Relaxed surfaces of Fe (Im-3m)

Miller indices refer to the conventional cell with roughly a = 2.9 Å. A slab's termination, or an adsorbate's site, needn't be the most stable one. Unless it was free, the lattice is the bulk crystal's, which may come from another functional.

A (100) slab (Fe11, net moment 30.2 μB), relaxed in r2SCAN:
11
Lattice="2.8662 0 0 0 2.8662 0 0 0 28.4711" pbc="T T F"
Fe 0 0 7.127
Fe 1.433 1.433 8.474
Fe 0 0 9.933
Fe 1.433 1.433 11.368
Fe 0 0 12.798
Fe 1.433 1.433 14.236
Fe 0 0 15.673
Fe 1.433 1.433 17.103
Fe 0 0 18.538
Fe 1.433 1.433 19.997
Fe 0 0 21.344

A (111) slab (Fe14, net moment 38.4 μB), relaxed in r2SCAN:
14
Lattice="4.0534 0 0 2.0267 3.5104 0 0 0 24.8963" pbc="T T F"
Fe 0 0 7.206
Fe 2.027 1.17 7.978
Fe 4.053 2.34 8.625
Fe 0 0 9.562
Fe 2.027 1.17 10.388
Fe 4.053 2.34 11.204
Fe 0 0 12.047
Fe 2.027 1.17 12.849
Fe 4.053 2.34 13.693
Fe 0 0 14.508
Fe 2.027 1.17 15.334
Fe 4.053 2.34 16.272
Fe 0 0 16.918
Fe 2.027 1.17 17.69

A (321) slab (Fe14, net moment 38.7 μB), relaxed in r2SCAN:
14
Lattice="2.4822 0 0 -0.8274 6.1917 0 0 0 24.0984" pbc="T T F"
Fe 2.344 0.04 7.173
Fe -0.022 4.002 7.819
Fe 0.861 1.788 8.595
Fe 0.799 5.756 9.387
Fe 1.661 3.542 10.123
Fe -0.003 1.328 10.91
Fe -0.01 5.304 11.68
Fe 0.838 3.099 12.419
Fe 1.658 0.883 13.188
Fe 1.648 4.861 13.976
Fe 0.029 2.647 14.711
Fe 0.794 0.423 15.503
Fe 0.85 4.401 16.28
Fe 1.793 2.171 16.925
